Relaxed structures from a DFT study of the Os2Al3-type Ru2Al3(110) / 4 atomic planes of hcp Ru(0001) / Os2Al3-type Ru2Al3(110) junction

They can include metastable forms and reference structures, such as a clean host or a free molecule. Learned potentials proposed many of the starting structures, and made any amorphous part.

The stack (90 Al and 120 Ru atoms), relaxed in r2SCAN under constraints:
210
Lattice="9.7009 0 0 0.7047 9.6724 0 0 0 42" pbc="T T F"
Al 3.521 0.267 6.5
Ru 1.104 1.026 6.5
Al 8.202 1.612 6.5
Ru 5.598 2.198 6.5
Al 3.182 2.957 6.5
Al 0.522 3.491 6.5
Ru 7.806 4.25 6.5
Al 5.203 4.836 6.5
Ru 2.599 5.422 6.5
Al 9.884 6.182 6.5
Al 7.224 6.715 6.5
Ru 4.808 7.475 6.5
Al 2.204 8.06 6.5
Ru 9.302 8.646 6.5
Al 6.885 9.406 6.5
Al 0 0 8.673
Ru 7.098 0.586 8.673
Al 4.681 1.345 8.673
Al 2.021 1.879 8.673
Ru 9.306 2.638 8.673
Al 6.702 3.224 8.673
Ru 4.099 3.81 8.673
Al 1.682 4.569 8.673
Al 8.723 5.103 8.673
Ru 6.307 5.862 8.673
Al 3.703 6.448 8.673
Ru 1.1 7.034 8.673
Al 8.384 7.794 8.673
Al 5.725 8.327 8.673
Ru 3.308 9.087 8.673
Al 3.527 0.274 10.834
Ru 1.1 1.022 10.832
Al 8.197 1.619 10.848
Ru 5.592 2.191 10.844
Al 3.188 2.964 10.826
Al 0.529 3.496 10.835
Ru 7.815 4.258 10.846
Al 5.207 4.84 10.841
Ru 2.592 5.418 10.845
Al 9.875 6.177 10.839
Al 7.219 6.71 10.832
Ru 4.816 7.483 10.846
Al 2.211 8.055 10.848
Ru 9.306 8.649 10.838
Al 6.881 9.398 10.839
Ru 7.074 0.576 13.029
Al 4.663 1.336 13.044
Al 2.01 1.87 12.952
Ru 9.32 2.675 13.028
Al 6.703 3.219 12.96
Ru 4.091 3.804 13.012
Al 1.673 4.553 13.045
Ru 6.324 5.877 13.028
Al 3.699 6.448 12.963
Ru 1.088 7.009 13.029
Al 8.385 7.794 12.97
Ru 3.347 9.098 13.027
Al 10.404 9.671 12.984
Al 8.725 5.118 13.061
Al 5.741 8.326 13.057
Al 8.279 1.574 15.038
Al 2.17 8.143 15.027
Al 3.09 2.862 15.081
Al 5.199 4.835 15.147
Ru 1.101 1.026 15.172
Ru 5.622 2.274 15.217
Ru 7.69 4.212 15.225
Ru 2.675 5.434 15.231
Al 7.342 6.819 15.165
Ru 4.762 7.363 15.225
Ru 9.292 8.641 15.198
Al 3.561 0.225 15.295
Al 0.485 3.542 15.289
Al 9.964 6.156 15.264
Al 6.858 9.487 15.257
Ru 10.325 9.622 17.371
Ru 2.426 0.553 17.533
Ru 5.111 1.145 17.507
Ru 7.668 1.863 17.458
Ru 0.695 2.41 17.536
Ru 3.393 3.191 17.499
Ru 5.975 3.761 17.489
Ru 8.677 4.475 17.508
Ru 1.482 5.044 17.511
Ru 4.167 5.715 17.491
Ru 6.714 6.273 17.481
Ru 9.402 7.026 17.52
Ru 2.384 7.538 17.457
Ru 5.065 8.348 17.506
Ru 7.667 8.901 17.523
Ru 3.97 0.113 19.638
Ru 6.611 0.766 19.574
Ru 9.226 1.392 19.584
Ru 2.202 2.086 19.603
Ru 4.823 2.698 19.602
Ru 7.469 3.373 19.598
Ru 3.002 4.638 19.62
Ru 5.64 5.265 19.63
Ru 8.273 5.923 19.612
Ru 1.213 6.576 19.569
Ru 3.869 7.238 19.589
Ru 6.486 7.856 19.601
Ru 2.034 9.134 19.583
Ru 0.383 3.985 19.654
Ru 9.129 8.504 19.664
Ru 2.491 0.552 21.681
Ru 5.105 1.163 21.737
Ru 7.752 1.839 21.735
Ru 0.673 2.451 21.731
Ru 3.35 3.145 21.749
Ru 8.605 4.423 21.696
Ru 4.15 5.706 21.671
Ru 6.793 6.353 21.734
Ru 9.412 6.972 21.747
Ru 5.007 8.287 21.722
Ru 7.639 8.944 21.704
Ru 10.277 9.571 21.713
Ru 5.964 3.771 21.761
Ru 1.545 5.074 21.752
Ru 2.366 7.633 21.766
Ru 3.896 0.062 23.826
Ru 6.599 0.778 23.847
Ru 9.184 1.345 23.834
Ru 2.179 2.127 23.798
Ru 7.463 3.391 23.829
Ru 0.446 3.983 23.801
Ru 5.611 5.309 23.811
Ru 8.215 5.863 23.828
Ru 3.878 7.185 23.815
Ru 9.11 8.494 23.844
Ru 2.097 9.165 23.823
Ru 4.907 2.674 23.878
Ru 1.195 6.67 23.877
Ru 6.568 7.934 23.854
Ru 2.955 4.586 23.962
Al 2.375 1 26.046
Al 9.004 4.319 26.038
Ru 4.874 0.334 26.11
Ru 6.938 2.27 26.12
Al 6.411 4.729 26.08
Ru 3.974 5.576 26.137
Ru 8.503 6.853 26.109
Al 3.303 8.057 26.068
Ru 0.893 8.784 26.102
Ru 1.762 3.518 26.162
Al 5.923 7.399 26.168
Al 8.069 9.38 26.187
Al 9.469 1.683 26.254
Al 4.282 2.97 26.293
Al 1.394 6.074 26.312
Ru 8.471 0.74 28.323
Ru 3.242 1.87 28.306
Al 7.899 3.209 28.29
Ru 5.488 3.969 28.306
Ru 9.919 5.118 28.307
Al 7.526 5.892 28.278
Ru 2.478 7.208 28.306
Ru 6.942 8.339 28.306
Al 4.541 9.099 28.273
Al 1.892 9.664 28.291
Al 5.859 1.326 28.376
Al 0.851 2.675 28.382
Al 2.863 4.546 28.351
Al 4.882 6.423 28.365
Al 9.568 7.769 28.37
Ru 4.747 0.286 30.488
Al 2.333 1.048 30.499
Al 9.375 1.579 30.509
Ru 6.97 2.353 30.491
Al 4.365 2.925 30.487
Ru 1.762 3.522 30.502
Al 9.035 4.27 30.501
Al 6.386 4.818 30.495
Ru 3.961 5.567 30.497
Al 1.356 6.161 30.487
Ru 8.451 6.734 30.488
Al 6.048 7.506 30.502
Al 3.392 8.04 30.496
Ru 0.974 8.799 30.49
Al 8.06 9.376 30.494
Ru 8.464 0.734 32.662
Al 5.86 1.32 32.662
Ru 3.257 1.906 32.662
Al 0.84 2.665 32.662
Al 7.882 3.199 32.662
Ru 5.465 3.958 32.662
Al 2.862 4.544 32.662
Ru 9.959 5.13 32.662
Al 7.542 5.889 32.662
Al 4.883 6.423 32.662
Ru 2.466 7.182 32.662
Al 9.564 7.768 32.662
Ru 6.96 8.354 32.662
Al 4.544 9.113 32.662
Al 1.884 9.647 32.662
Ru 4.756 0.294 34.835
Al 2.34 1.053 34.835
Al 9.381 1.587 34.835
Ru 6.964 2.346 34.835
Al 4.361 2.932 34.835
Ru 1.757 3.518 34.835
Al 9.042 4.277 34.835
Al 6.382 4.811 34.835
Ru 3.966 5.57 34.835
Al 1.362 6.156 34.835
Ru 8.46 6.742 34.835
Al 6.043 7.501 34.835
Al 3.383 8.035 34.835
Ru 0.967 8.794 34.835
Al 8.064 9.38 34.835

The stack (90 Al and 120 Ru atoms), relaxed in r2SCAN under constraints:
210
Lattice="9.7009 0 0 0.7047 9.6724 0 0 0 42" pbc="T T F"
Al 3.521 0.267 6.5
Ru 1.104 1.026 6.5
Al 8.202 1.612 6.5
Ru 5.598 2.198 6.5
Al 3.182 2.957 6.5
Al 0.522 3.491 6.5
Ru 7.806 4.25 6.5
Al 5.203 4.836 6.5
Ru 2.599 5.422 6.5
Al 9.884 6.182 6.5
Al 7.224 6.715 6.5
Ru 4.808 7.475 6.5
Al 2.204 8.06 6.5
Ru 9.302 8.646 6.5
Al 6.885 9.406 6.5
Al 0 0 8.673
Ru 7.098 0.586 8.673
Al 4.681 1.345 8.673
Al 2.021 1.879 8.673
Ru 9.306 2.638 8.673
Al 6.702 3.224 8.673
Ru 4.099 3.81 8.673
Al 1.682 4.569 8.673
Al 8.723 5.103 8.673
Ru 6.307 5.862 8.673
Al 3.703 6.448 8.673
Ru 1.1 7.034 8.673
Al 8.384 7.794 8.673
Al 5.725 8.327 8.673
Ru 3.308 9.087 8.673
Al 3.527 0.273 10.833
Ru 1.1 1.022 10.832
Al 8.197 1.619 10.847
Ru 5.592 2.191 10.843
Al 3.188 2.963 10.825
Al 0.53 3.496 10.834
Ru 7.815 4.258 10.846
Al 5.207 4.84 10.839
Ru 2.592 5.417 10.844
Al 9.875 6.176 10.838
Al 7.22 6.71 10.831
Ru 4.816 7.483 10.846
Al 2.211 8.055 10.847
Ru 9.305 8.649 10.836
Al 6.88 9.397 10.838
Ru 7.072 0.576 13.026
Al 4.663 1.336 13.042
Al 2.011 1.87 12.951
Ru 9.321 2.675 13.027
Al 6.702 3.219 12.958
Ru 4.091 3.803 13.01
Al 1.673 4.552 13.044
Ru 6.323 5.877 13.026
Al 3.698 6.448 12.961
Ru 1.088 7.009 13.027
Al 8.385 7.795 12.966
Ru 3.346 9.098 13.026
Al 10.403 9.671 12.981
Al 8.725 5.119 13.058
Al 5.74 8.327 13.056
Al 8.276 1.572 15.031
Al 2.167 8.141 15.024
Al 3.088 2.863 15.081
Al 5.2 4.834 15.144
Ru 1.101 1.025 15.17
Ru 5.623 2.275 15.215
Ru 7.692 4.214 15.224
Ru 2.678 5.436 15.228
Al 7.338 6.82 15.156
Ru 4.762 7.363 15.223
Ru 9.292 8.642 15.194
Al 3.562 0.224 15.29
Al 0.483 3.54 15.287
Al 9.96 6.153 15.261
Al 6.858 9.485 15.257
Ru 10.34 9.624 17.368
Ru 2.443 0.56 17.53
Ru 5.129 1.149 17.507
Ru 7.69 1.872 17.456
Ru 0.716 2.416 17.533
Ru 3.415 3.198 17.493
Ru 5.995 3.768 17.485
Ru 8.694 4.481 17.506
Ru 1.499 5.05 17.51
Ru 4.185 5.72 17.487
Ru 6.735 6.279 17.481
Ru 9.423 7.034 17.518
Ru 2.406 7.546 17.455
Ru 5.084 8.353 17.501
Ru 7.687 8.909 17.522
Ru 3.987 0.117 19.636
Ru 6.63 0.771 19.571
Ru 9.245 1.397 19.581
Ru 2.221 2.091 19.602
Ru 4.841 2.701 19.599
Ru 7.487 3.378 19.595
Ru 3.02 4.642 19.617
Ru 5.658 5.27 19.626
Ru 8.291 5.928 19.608
Ru 1.231 6.582 19.566
Ru 3.886 7.242 19.586
Ru 6.504 7.862 19.598
Ru 2.051 9.14 19.58
Ru 0.4 3.99 19.65
Ru 9.146 8.509 19.662
Ru 2.513 0.559 21.678
Ru 5.128 1.171 21.735
Ru 7.773 1.847 21.73
Ru 0.693 2.458 21.727
Ru 3.37 3.151 21.748
Ru 8.627 4.432 21.693
Ru 1.567 5.082 21.749
Ru 4.173 5.712 21.668
Ru 6.815 6.36 21.731
Ru 9.433 6.979 21.743
Ru 5.028 8.293 21.721
Ru 7.661 8.951 21.702
Ru 10.3 9.579 21.713
Ru 5.985 3.778 21.758
Ru 2.387 7.639 21.763
Ru 3.92 0.068 23.823
Ru 6.619 0.781 23.844
Ru 9.2 1.352 23.834
Ru 2.198 2.133 23.796
Ru 7.485 3.399 23.823
Ru 0.471 3.989 23.798
Ru 5.633 5.313 23.808
Ru 8.235 5.868 23.827
Ru 3.896 7.188 23.811
Ru 6.584 7.943 23.848
Ru 9.134 8.501 23.842
Ru 2.119 9.171 23.82
Ru 4.925 2.678 23.874
Ru 1.212 6.675 23.874
Ru 2.978 4.596 23.96
Al 2.426 1.004 26.041
Al 9.048 4.318 26.039
Ru 4.919 0.329 26.106
Ru 6.988 2.269 26.114
Al 6.456 4.728 26.071
Ru 4.023 5.574 26.135
Ru 8.555 6.853 26.106
Al 3.356 8.062 26.069
Ru 0.938 8.78 26.102
Al 9.522 1.678 26.249
Ru 1.809 3.518 26.159
Al 5.977 7.394 26.171
Al 8.115 9.381 26.185
Al 4.334 2.969 26.299
Al 1.447 6.074 26.304
Ru 8.519 0.739 28.319
Ru 3.29 1.867 28.302
Al 7.948 3.206 28.287
Ru 5.538 3.966 28.303
Al 2.912 4.544 28.348
Ru 9.969 5.117 28.303
Al 7.575 5.888 28.272
Ru 2.526 7.206 28.302
Ru 6.992 8.337 28.303
Al 4.59 9.096 28.271
Al 1.942 9.663 28.286
Al 5.908 1.323 28.37
Al 0.899 2.673 28.378
Al 4.931 6.42 28.362
Al 9.617 7.767 28.368
Ru 4.795 0.284 30.483
Al 2.38 1.046 30.495
Al 9.423 1.578 30.504
Ru 7.018 2.351 30.486
Al 4.414 2.923 30.482
Ru 1.81 3.52 30.497
Al 9.084 4.268 30.496
Al 6.435 4.817 30.491
Ru 4.01 5.565 30.493
Al 1.404 6.159 30.482
Ru 8.499 6.731 30.483
Al 6.096 7.504 30.498
Al 3.44 8.038 30.491
Ru 1.023 8.797 30.485
Al 8.109 9.374 30.489
Ru 8.512 0.731 32.656
Al 5.908 1.317 32.656
Ru 3.305 1.903 32.656
Al 0.888 2.662 32.656
Al 7.929 3.196 32.656
Ru 5.513 3.955 32.656
Al 2.909 4.541 32.656
Ru 10.007 5.127 32.656
Al 7.59 5.886 32.656
Al 4.931 6.42 32.656
Ru 2.514 7.179 32.656
Al 9.612 7.765 32.656
Ru 7.008 8.351 32.656
Al 4.592 9.11 32.656
Al 1.932 9.644 32.656
Ru 4.804 0.291 34.829
Al 2.388 1.05 34.829
Al 9.429 1.584 34.829
Ru 7.012 2.343 34.829
Al 4.409 2.929 34.829
Ru 1.805 3.515 34.829
Al 9.09 4.274 34.829
Al 6.43 4.808 34.829
Ru 4.013 5.567 34.829
Al 1.41 6.153 34.829
Ru 8.508 6.739 34.829
Al 6.091 7.498 34.829
Al 3.431 8.032 34.829
Ru 1.015 8.791 34.829
Al 8.112 9.377 34.829

The stack (90 Al and 120 Ru atoms), relaxed in r2SCAN under constraints:
210
Lattice="9.7009 0 0 0.7047 9.6724 0 0 0 42" pbc="T T F"
Al 3.521 0.267 6.5
Ru 1.104 1.026 6.5
Al 8.202 1.612 6.5
Ru 5.598 2.198 6.5
Al 3.182 2.957 6.5
Al 0.522 3.491 6.5
Ru 7.806 4.25 6.5
Al 5.203 4.836 6.5
Ru 2.599 5.422 6.5
Al 9.884 6.182 6.5
Al 7.224 6.715 6.5
Ru 4.808 7.475 6.5
Al 2.204 8.06 6.5
Ru 9.302 8.646 6.5
Al 6.885 9.406 6.5
Al 0 0 8.673
Ru 7.098 0.586 8.673
Al 4.681 1.345 8.673
Al 2.021 1.879 8.673
Ru 9.306 2.638 8.673
Al 6.702 3.224 8.673
Ru 4.099 3.81 8.673
Al 1.682 4.569 8.673
Al 8.723 5.103 8.673
Ru 6.307 5.862 8.673
Al 3.703 6.448 8.673
Ru 1.1 7.034 8.673
Al 8.384 7.794 8.673
Al 5.725 8.327 8.673
Ru 3.308 9.087 8.673
Al 3.519 0.265 10.817
Ru 1.098 1.026 10.834
Al 8.2 1.611 10.843
Ru 5.601 2.2 10.832
Al 3.184 2.96 10.827
Al 0.526 3.492 10.837
Al 5.202 4.835 10.842
Ru 2.593 5.421 10.847
Al 9.875 6.174 10.839
Al 7.227 6.72 10.839
Ru 4.808 7.469 10.835
Al 2.205 8.061 10.842
Ru 9.299 8.641 10.85
Al 6.888 9.409 10.829
Ru 7.813 4.257 10.853
Al 0.011 0.005 13.009
Ru 7.067 0.58 13.026
Al 4.656 1.322 12.982
Al 2.04 1.894 12.985
Ru 9.325 2.635 13.024
Al 6.694 3.215 12.993
Ru 4.088 3.78 13.02
Al 1.677 4.561 13.026
Al 8.73 5.109 13.048
Ru 6.303 5.878 13.023
Al 3.707 6.455 13.005
Ru 1.09 7.024 13.022
Al 8.379 7.79 13.032
Al 5.741 8.343 12.989
Ru 3.334 9.111 12.997
Al 8.213 1.593 15.132
Al 5.183 4.846 15.129
Al 2.209 8.063 15.066
Al 3.567 0.301 15.223
Ru 1.183 1.025 15.193
Ru 5.551 2.163 15.197
Al 3.091 2.969 15.218
Al 0.412 3.538 15.212
Ru 7.736 4.179 15.178
Ru 2.656 5.411 15.19
Al 7.243 6.593 15.21
Ru 4.8 7.541 15.188
Ru 9.308 8.71 15.194
Al 6.906 9.316 15.222
Al 9.97 6.272 15.264
Ru 3.14 1.672 17.439
Ru 1.428 3.619 17.44
Ru 3.982 4.246 17.437
Ru 9.144 5.442 17.432
Ru 7.471 7.562 17.442
Ru 3.036 8.784 17.382
Ru 5.631 9.406 17.43
Ru 7.58 0.39 17.46
Ru 0.438 1.014 17.526
Ru 8.389 2.974 17.486
Ru 6.619 4.885 17.492
Ru 2.156 6.228 17.515
Ru 4.796 6.773 17.518
Ru 10.121 8.103 17.513
Ru 5.808 2.344 17.595
Ru 3.442 0.148 19.575
Ru 6.063 0.788 19.599
Ru 8.699 1.428 19.628
Ru 1.622 2.068 19.567
Ru 4.27 2.719 19.604
Ru 6.92 3.382 19.61
Ru 9.556 4 19.572
Ru 2.487 4.675 19.583
Ru 5.096 5.286 19.619
Ru 7.741 5.972 19.562
Ru 0.661 6.582 19.617
Ru 3.31 7.248 19.577
Ru 5.932 7.876 19.552
Ru 8.598 8.534 19.585
Ru 1.515 9.175 19.574
Ru 7.55 0.362 21.659
Ru 0.471 0.996 21.738
Ru 3.105 1.64 21.667
Ru 5.757 2.294 21.746
Ru 8.383 2.93 21.73
Ru 1.345 3.612 21.708
Ru 3.953 4.223 21.709
Ru 6.615 4.913 21.718
Ru 9.208 5.51 21.662
Ru 2.153 6.173 21.706
Ru 4.783 6.807 21.688
Ru 7.42 7.46 21.696
Ru 10.053 8.106 21.743
Ru 3.018 8.77 21.716
Ru 5.614 9.384 21.7
Ru 3.501 0.209 23.813
Ru 6.096 0.757 23.793
Ru 1.561 2.082 23.779
Ru 4.242 2.672 23.804
Ru 9.535 3.945 23.783
Ru 2.535 4.713 23.818
Ru 5.115 5.301 23.834
Ru 7.813 6.011 23.812
Ru 0.618 6.57 23.796
Ru 3.305 7.25 23.833
Ru 5.855 7.808 23.819
Ru 8.546 8.557 23.794
Ru 8.749 1.478 23.946
Ru 6.811 3.398 23.858
Ru 1.528 9.074 23.856
Al 2.667 1.757 26.027
Al 9.286 5.071 26.029
Ru 7.688 0.5 26.123
Al 5.258 1.345 26.054
Ru 0.209 2.56 26.143
Ru 4.722 3.81 26.094
Ru 6.792 5.744 26.09
Ru 1.777 6.977 26.094
Al 9.058 7.682 26.056
Ru 3.861 8.895 26.092
Al 2.187 4.405 26.232
Al 4.301 6.367 26.172
Al 6.435 8.351 26.157
Al 0.56 0.001 26.283
Al 7.382 3.101 26.286
Al 4.136 0.188 28.258
Ru 1.741 0.959 28.288
Al 8.799 1.532 28.332
Ru 6.172 2.11 28.287
Al 3.764 2.871 28.272
Ru 8.421 4.208 28.288
Ru 3.193 5.337 28.305
Al 0.773 6.087 28.271
Al 7.824 6.652 28.258
Ru 5.422 7.41 28.29
Ru 9.889 8.544 28.287
Al 7.485 9.329 28.347
Al 1.112 3.404 28.363
Al 5.803 4.752 28.355
Al 2.797 7.983 28.356
Ru 7.701 0.511 30.478
Al 5.275 1.259 30.477
Al 2.627 1.807 30.481
Ru 0.2 2.556 30.483
Al 7.297 3.152 30.468
Ru 4.693 3.724 30.472
Al 2.288 4.497 30.489
Al 9.331 5.03 30.481
Ru 6.916 5.792 30.47
Al 4.307 6.373 30.476
Ru 1.692 6.951 30.471
Al 8.976 7.711 30.477
Al 6.32 8.244 30.484
Ru 3.917 9.016 30.47
Al 1.311 9.589 30.468
Al 4.12 0.189 32.642
Ru 1.704 0.948 32.642
Al 8.801 1.534 32.642
Ru 6.198 2.12 32.642
Al 3.781 2.879 32.642
Al 1.122 3.413 32.642
Ru 8.406 4.172 32.642
Al 5.803 4.758 32.642
Ru 3.199 5.344 32.642
Al 0.783 6.103 32.642
Al 7.824 6.637 32.642
Ru 5.407 7.396 32.642
Al 2.804 7.982 32.642
Ru 9.901 8.568 32.642
Al 7.485 9.327 32.642
Ru 7.697 0.508 34.815
Al 5.281 1.267 34.815
Al 2.621 1.801 34.815
Ru 0.205 2.56 34.815
Al 7.302 3.146 34.815
Ru 4.699 3.732 34.815
Al 2.282 4.491 34.815
Al 9.323 5.025 34.815
Ru 6.907 5.784 34.815
Al 4.303 6.37 34.815
Ru 1.7 6.956 34.815
Al 8.984 7.715 34.815
Al 6.325 8.249 34.815
Ru 3.908 9.008 34.815
Al 1.305 9.594 34.815

One of the parted halves (45 Al and 90 Ru atoms), relaxed in r2SCAN with the first 30 atoms held:
135
Lattice="9.7009 0 0 0.7047 9.6724 0 0 0 42" pbc="T T F"
Al 3.521 0.267 6.5
Ru 1.104 1.026 6.5
Al 8.202 1.612 6.5
Ru 5.598 2.198 6.5
Al 3.182 2.957 6.5
Al 0.522 3.491 6.5
Ru 7.806 4.25 6.5
Al 5.203 4.836 6.5
Ru 2.599 5.422 6.5
Al 9.884 6.182 6.5
Al 7.224 6.715 6.5
Ru 4.808 7.475 6.5
Al 2.204 8.06 6.5
Ru 9.302 8.646 6.5
Al 6.885 9.406 6.5
Al 0 0 8.673
Ru 7.098 0.586 8.673
Al 4.681 1.345 8.673
Al 2.021 1.879 8.673
Ru 9.306 2.638 8.673
Al 6.702 3.224 8.673
Ru 4.099 3.81 8.673
Al 1.682 4.569 8.673
Al 8.723 5.103 8.673
Ru 6.307 5.862 8.673
Al 3.703 6.448 8.673
Ru 1.1 7.034 8.673
Al 8.384 7.794 8.673
Al 5.725 8.327 8.673
Ru 3.308 9.087 8.673
Al 3.521 0.263 10.816
Ru 1.1 1.026 10.834
Al 8.202 1.611 10.843
Ru 5.603 2.198 10.831
Al 3.187 2.959 10.826
Al 0.528 3.491 10.838
Al 5.205 4.833 10.843
Ru 2.596 5.419 10.847
Al 9.877 6.172 10.84
Al 7.229 6.718 10.839
Ru 4.811 7.468 10.835
Al 2.207 8.06 10.841
Ru 9.301 8.64 10.849
Al 6.89 9.407 10.828
Ru 7.815 4.256 10.854
Al 0.014 0.003 13.006
Ru 7.07 0.577 13.023
Al 4.659 1.319 12.98
Al 2.045 1.893 12.985
Ru 9.33 2.633 13.025
Al 6.697 3.212 12.993
Ru 4.094 3.777 13.019
Al 1.681 4.56 13.028
Ru 6.311 5.878 13.024
Al 3.714 6.454 13.003
Ru 1.097 7.023 13.02
Al 8.383 7.785 13.032
Al 5.746 8.342 12.989
Ru 3.339 9.11 12.995
Al 8.735 5.106 13.052
Al 8.219 1.591 15.134
Al 5.195 4.843 15.131
Al 2.22 8.063 15.071
Al 3.576 0.299 15.223
Ru 1.187 1.018 15.187
Ru 5.551 2.152 15.198
Al 3.096 2.974 15.216
Al 0.413 3.532 15.221
Ru 7.736 4.17 15.176
Ru 2.671 5.416 15.184
Al 7.258 6.588 15.222
Ru 4.808 7.539 15.186
Ru 9.32 8.706 15.186
Al 6.918 9.307 15.22
Al 9.99 6.273 15.266
Ru 7.597 0.403 17.449
Ru 3.165 1.686 17.433
Ru 1.45 3.64 17.438
Ru 4.004 4.261 17.435
Ru 9.155 5.455 17.424
Ru 7.499 7.578 17.448
Ru 3.054 8.796 17.385
Ru 5.658 9.422 17.43
Ru 0.462 1.031 17.525
Ru 8.412 2.986 17.496
Ru 6.637 4.892 17.499
Ru 2.182 6.251 17.508
Ru 4.823 6.785 17.522
Ru 10.146 8.119 17.509
Ru 5.835 2.361 17.596
Ru 3.468 0.166 19.58
Ru 6.094 0.8 19.597
Ru 8.725 1.442 19.623
Ru 1.662 2.091 19.554
Ru 4.293 2.738 19.593
Ru 6.951 3.402 19.618
Ru 9.588 4.031 19.567
Ru 2.51 4.69 19.579
Ru 5.121 5.313 19.622
Ru 7.769 5.985 19.567
Ru 0.687 6.597 19.611
Ru 3.343 7.264 19.573
Ru 5.963 7.897 19.555
Ru 8.619 8.553 19.586
Ru 1.545 9.196 19.577
Ru 7.575 0.381 21.725
Ru 0.518 1.031 21.731
Ru 3.144 1.669 21.72
Ru 5.782 2.319 21.727
Ru 8.426 2.968 21.722
Ru 1.353 3.611 21.716
Ru 3.977 4.248 21.723
Ru 6.621 4.908 21.721
Ru 9.244 5.537 21.72
Ru 2.187 6.191 21.72
Ru 4.818 6.836 21.73
Ru 7.453 7.481 21.716
Ru 10.089 8.125 21.721
Ru 3.023 8.771 21.713
Ru 5.647 9.408 21.72
Ru 3.453 0.152 23.788
Ru 6.081 0.796 23.786
Ru 8.722 1.442 23.787
Ru 1.652 2.079 23.782
Ru 4.285 2.725 23.785
Ru 6.921 3.375 23.789
Ru 9.563 4.024 23.789
Ru 2.482 4.67 23.785
Ru 5.123 5.313 23.787
Ru 7.758 5.962 23.789
Ru 0.683 6.594 23.776
Ru 3.322 7.242 23.784
Ru 5.951 7.889 23.783
Ru 8.594 8.528 23.786
Ru 1.522 9.181 23.785

One of the parted halves (45 Al and 30 Ru atoms), relaxed in r2SCAN with the first 30 atoms held:
75
Lattice="9.7009 0 0 0.7047 9.6724 0 0 0 42" pbc="T T F"
Al 4.12 0.189 32.642
Ru 1.704 0.948 32.642
Al 8.801 1.534 32.642
Ru 6.198 2.12 32.642
Al 3.781 2.879 32.642
Al 1.122 3.413 32.642
Ru 8.406 4.172 32.642
Al 5.803 4.758 32.642
Ru 3.199 5.344 32.642
Al 0.783 6.103 32.642
Al 7.824 6.637 32.642
Ru 5.407 7.396 32.642
Al 2.804 7.982 32.642
Ru 9.901 8.568 32.642
Al 7.485 9.327 32.642
Ru 7.697 0.508 34.815
Al 5.281 1.267 34.815
Al 2.621 1.801 34.815
Ru 0.205 2.56 34.815
Al 7.302 3.146 34.815
Ru 4.699 3.732 34.815
Al 2.282 4.491 34.815
Al 9.323 5.025 34.815
Ru 6.907 5.784 34.815
Al 4.303 6.37 34.815
Ru 1.7 6.956 34.815
Al 8.984 7.715 34.815
Al 6.325 8.249 34.815
Ru 3.908 9.008 34.815
Al 1.305 9.594 34.815
Al 5.238 1.232 26.063
Al 2.66 1.84 26.065
Al 2.24 4.456 26.063
Al 9.363 5.064 26.064
Al 8.942 7.68 26.064
Al 6.364 8.288 26.064
Ru 7.71 0.523 26.174
Ru 0.189 2.549 26.175
Al 7.3 3.15 26.234
Ru 4.711 3.746 26.174
Ru 6.892 5.774 26.175
Al 4.303 6.371 26.233
Ru 1.713 6.972 26.174
Ru 3.893 8.997 26.175
Al 1.303 9.596 26.234
Al 4.125 0.196 28.292
Ru 1.722 0.968 28.315
Al 8.8 1.535 28.306
Ru 6.177 2.103 28.314
Al 3.775 2.875 28.292
Al 1.127 3.42 28.292
Ru 8.425 4.192 28.315
Al 5.802 4.759 28.305
Ru 3.178 5.327 28.314
Al 0.776 6.099 28.292
Al 7.828 6.644 28.292
Ru 5.426 7.416 28.314
Al 2.802 7.984 28.306
Ru 9.881 8.551 28.314
Al 7.478 9.323 28.292
Ru 7.692 0.504 30.475
Al 5.278 1.266 30.479
Al 2.623 1.804 30.479
Ru 0.209 2.566 30.476
Al 7.301 3.147 30.464
Ru 4.693 3.728 30.475
Al 2.279 4.49 30.479
Al 9.326 5.028 30.479
Ru 6.911 5.789 30.475
Al 4.303 6.371 30.464
Ru 1.694 6.952 30.475
Al 8.981 7.714 30.479
Al 6.326 8.252 30.479
Ru 3.912 9.014 30.476
Al 1.304 9.595 30.463
